Relaxed structures: R-3m B6P(10-11) on F-43m InP(110)

2 cells of B6P(10-11) on 2 of InP(110), with [1-210] along [001]; the film is strained by −1.4% and −3.2% in the plane and +0.9% along its normal. The learned potential PET-MAD placed the film on the substrate, for up to three pairs of terminations. DFT then relaxed up to 6 Å on each side of the interface, with the rest of the substrate held and the rest of the film rigid, and the same atoms of each slab alone.

The interface (96 B, 22 In and 38 P atoms), relaxed in r2SCAN+rVV10:
156
Lattice="0 5.886 0 -8.3241 0 0 0 0 56" pbc="T T F"
P -6.245 4.235 7.393
P -2.083 4.235 7.393
In -4.165 5.468 8.054
In -0.003 5.468 8.054
In -6.24 2.93 9.613
In -2.079 2.93 9.613
P -8.322 1.466 9.713
P -4.16 1.466 9.713
P -6.242 4.383 11.747
P -2.08 4.383 11.747
In -8.322 5.865 11.807
In -4.16 5.865 11.807
P -4.162 1.472 13.853
P 0 1.472 13.853
In -6.243 2.943 13.853
In -2.081 2.943 13.853
In -4.162 0 15.934
In 0 0 15.934
P -6.243 4.415 15.934
P -2.081 4.415 15.934
P -4.162 1.472 18.015
P 0 1.472 18.015
In -6.243 2.943 18.015
In -2.081 2.943 18.015
In -4.162 0 20.096
In 0 0 20.096
P -6.243 4.415 20.096
P -2.081 4.415 20.096
P -4.162 1.472 22.177
P 0 1.472 22.177
In -6.243 2.943 22.177
In -2.081 2.943 22.177
In -8.313 5.844 24.197
In -4.171 5.861 24.235
P -6.236 4.388 24.302
P -2.086 4.396 24.277
P -8.293 1.536 26.177
P -4.196 1.419 26.319
In -2.128 2.861 26.337
In -6.192 2.952 26.44
In -8.159 5.808 28.057
P -2.13 4.561 28.235
In -4.231 0.262 28.582
P -6.132 4.357 28.603
P -8.117 1.037 30.313
P -1.974 3.99 30.343
B -6.611 4.014 30.525
B -3.55 1 30.601
B -1.694 1.024 30.964
B -0.088 3.993 30.995
B -2.732 2.41 31.221
B -7.402 2.598 31.23
B -7.42 5.401 31.298
B -2.711 5.521 31.304
B -4.372 1.962 31.921
B -5.743 3.034 31.853
B -5.746 4.933 31.883
B -4.366 0.106 31.965
B -1.495 0.108 32.43
B -1.504 1.974 32.394
B -0.277 3.082 32.459
B -0.279 4.875 32.491
B -3.034 2.43 33.013
B -7.063 2.584 33.001
B -7.064 5.364 33.032
B -3.025 5.543 33.052
B -6.112 3.971 33.384
B -3.903 1.044 33.645
B -2.178 1.054 33.661
B -7.842 3.97 33.795
P -7.184 1.037 34.094
P -3.078 3.978 34.109
P -0.905 1.043 35.046
P -5.055 3.978 34.979
B -4.303 1.038 35.39
B -0.141 3.981 35.39
B -6.059 1.038 35.608
B -1.897 3.981 35.608
B -5.141 2.421 36.075
B -0.97 2.601 36.072
B -0.98 5.364 36.075
B -5.131 5.544 36.072
B -3.677 0.118 36.888
B -3.678 1.955 36.885
B -7.839 3.061 36.888
B -7.84 4.898 36.885
B -6.579 0.115 37.009
B -6.585 1.954 37.01
B -2.417 3.058 37.009
B -2.423 4.897 37.01
B -5.127 2.415 37.824
B -0.955 2.596 37.823
B -0.965 5.358 37.824
B -5.117 5.539 37.823
B -4.202 1.037 38.291
B -0.04 3.98 38.291
B -5.96 1.035 38.505
B -1.798 3.978 38.505
P -1.035 1.035 38.886
P -5.197 3.978 38.886
P -3.053 1.036 39.792
P -7.215 3.978 39.792
B -6.457 1.038 40.173
B -2.295 3.981 40.173
B -8.213 1.038 40.391
B -4.051 3.981 40.391
B -7.295 2.421 40.858
B -3.123 2.601 40.855
B -3.133 5.364 40.858
B -7.285 5.544 40.855
B -5.831 0.118 41.672
B -5.832 1.955 41.668
B -1.669 3.061 41.672
B -1.67 4.898 41.668
B -0.409 0.115 41.792
B -0.415 1.954 41.793
B -4.571 3.058 41.792
B -4.577 4.897 41.793
B -7.28 2.415 42.607
B -3.109 2.596 42.606
B -3.118 5.358 42.607
B -7.271 5.539 42.606
B -6.355 1.037 43.074
B -2.193 3.98 43.074
B -8.114 1.035 43.287
B -3.952 3.978 43.287
P -3.189 1.035 43.669
P -7.351 3.978 43.669
P -5.201 1.037 44.565
P -1.039 3.98 44.565
B -0.284 1.036 44.978
B -4.446 3.979 44.978
B -2.032 1.037 45.167
B -6.194 3.98 45.167
B -1.12 2.427 45.634
B -5.282 2.59 45.635
B -5.282 5.37 45.634
B -1.12 5.533 45.635
B -7.989 0.117 46.459
B -2.565 0.087 46.54
B -7.989 1.956 46.459
B -2.565 1.985 46.539
B -6.728 3.03 46.54
B -3.827 3.059 46.459
B -6.727 4.928 46.539
B -3.827 4.899 46.459
B -5.261 2.513 47.424
B -1.098 2.503 47.422
B -5.26 5.446 47.422
B -1.099 5.456 47.424
B -1.928 1.038 47.833
B -0.265 1.038 47.789
B -6.09 3.981 47.833
B -4.427 3.981 47.789
P -5.273 1.033 48.646
P -1.111 3.976 48.646

The strained slab of R-3m B6P(10-11) alone (96 B and 16 P atoms), relaxed in r2SCAN+rVV10:
112
Lattice="0 5.886 0 -8.3241 0 0 0 0 32" pbc="T T F"
P -8.067 1.037 6.686
P -2.033 3.98 6.694
B -3.396 1.036 7.434
B -6.719 3.98 7.408
B -1.631 1.036 7.495
B -0.152 3.979 7.535
B -7.447 2.515 7.812
B -2.681 2.502 7.802
B -7.447 5.444 7.812
B -2.681 5.456 7.802
B -4.352 0.094 8.546
B -4.352 1.979 8.546
B -5.75 3.005 8.475
B -5.75 4.955 8.475
B -1.486 0.107 8.972
B -1.486 1.966 8.972
B -0.282 3.085 9.043
B -0.283 4.874 9.042
B -3.013 2.433 9.608
B -7.074 2.579 9.6
B -7.074 5.38 9.6
B -3.013 5.526 9.609
B -6.119 3.98 9.981
B -3.887 1.037 10.228
B -2.175 1.037 10.216
B -7.84 3.98 10.353
P -7.188 1.036 10.681
P -3.07 3.979 10.688
P -0.907 1.037 11.611
P -5.048 3.98 11.56
B -4.301 1.036 11.966
B -0.139 3.979 11.966
B -6.056 1.036 12.184
B -1.894 3.979 12.184
B -0.967 2.6 12.648
B -5.129 5.543 12.648
B -5.139 2.419 12.651
B -0.977 5.362 12.651
B -3.674 0.116 13.464
B -3.675 1.953 13.461
B -7.836 3.059 13.464
B -7.837 4.896 13.461
B -6.576 0.113 13.584
B -6.582 1.952 13.586
B -2.414 3.056 13.584
B -2.42 4.895 13.586
B -5.124 2.413 14.399
B -0.952 2.595 14.399
B -0.962 5.356 14.399
B -5.114 5.538 14.399
B -4.199 1.035 14.867
B -0.037 3.978 14.867
B -5.957 1.033 15.08
B -1.795 3.976 15.08
P -1.032 1.034 15.462
P -5.194 3.977 15.462
P -3.05 1.034 16.367
P -7.212 3.977 16.367
B -6.454 1.036 16.749
B -2.292 3.979 16.749
B -8.21 1.036 16.966
B -4.048 3.979 16.966
B -7.292 2.419 17.433
B -3.12 2.6 17.431
B -3.13 5.362 17.433
B -7.282 5.543 17.431
B -5.828 0.116 18.247
B -5.829 1.953 18.244
B -1.666 3.059 18.247
B -1.667 4.896 18.244
B -0.406 0.113 18.367
B -0.412 1.952 18.369
B -4.568 3.056 18.367
B -4.574 4.895 18.369
B -7.277 2.413 19.183
B -3.106 2.595 19.182
B -3.115 5.356 19.183
B -7.268 5.538 19.182
B -6.353 1.035 19.65
B -2.19 3.978 19.65
B -8.111 1.033 19.863
B -3.949 3.976 19.863
P -3.186 1.034 20.245
P -7.348 3.977 20.245
P -5.199 1.035 21.141
P -1.036 3.978 21.141
B -0.281 1.034 21.554
B -4.443 3.978 21.554
B -2.029 1.035 21.742
B -6.191 3.978 21.742
B -1.117 2.426 22.209
B -5.279 2.588 22.21
B -5.279 5.369 22.209
B -1.117 5.531 22.21
B -7.986 0.115 23.035
B -7.986 1.955 23.035
B -3.824 3.058 23.035
B -3.824 4.898 23.035
B -2.563 0.085 23.116
B -2.562 1.983 23.114
B -6.725 3.028 23.116
B -6.724 4.926 23.114
B -5.258 2.511 24
B -1.095 2.502 23.997
B -5.257 5.445 23.997
B -1.096 5.455 24
B -1.925 1.036 24.409
B -0.262 1.036 24.364
B -6.087 3.979 24.409
B -4.424 3.979 24.364
P -5.27 1.032 25.221
P -1.108 3.975 25.221
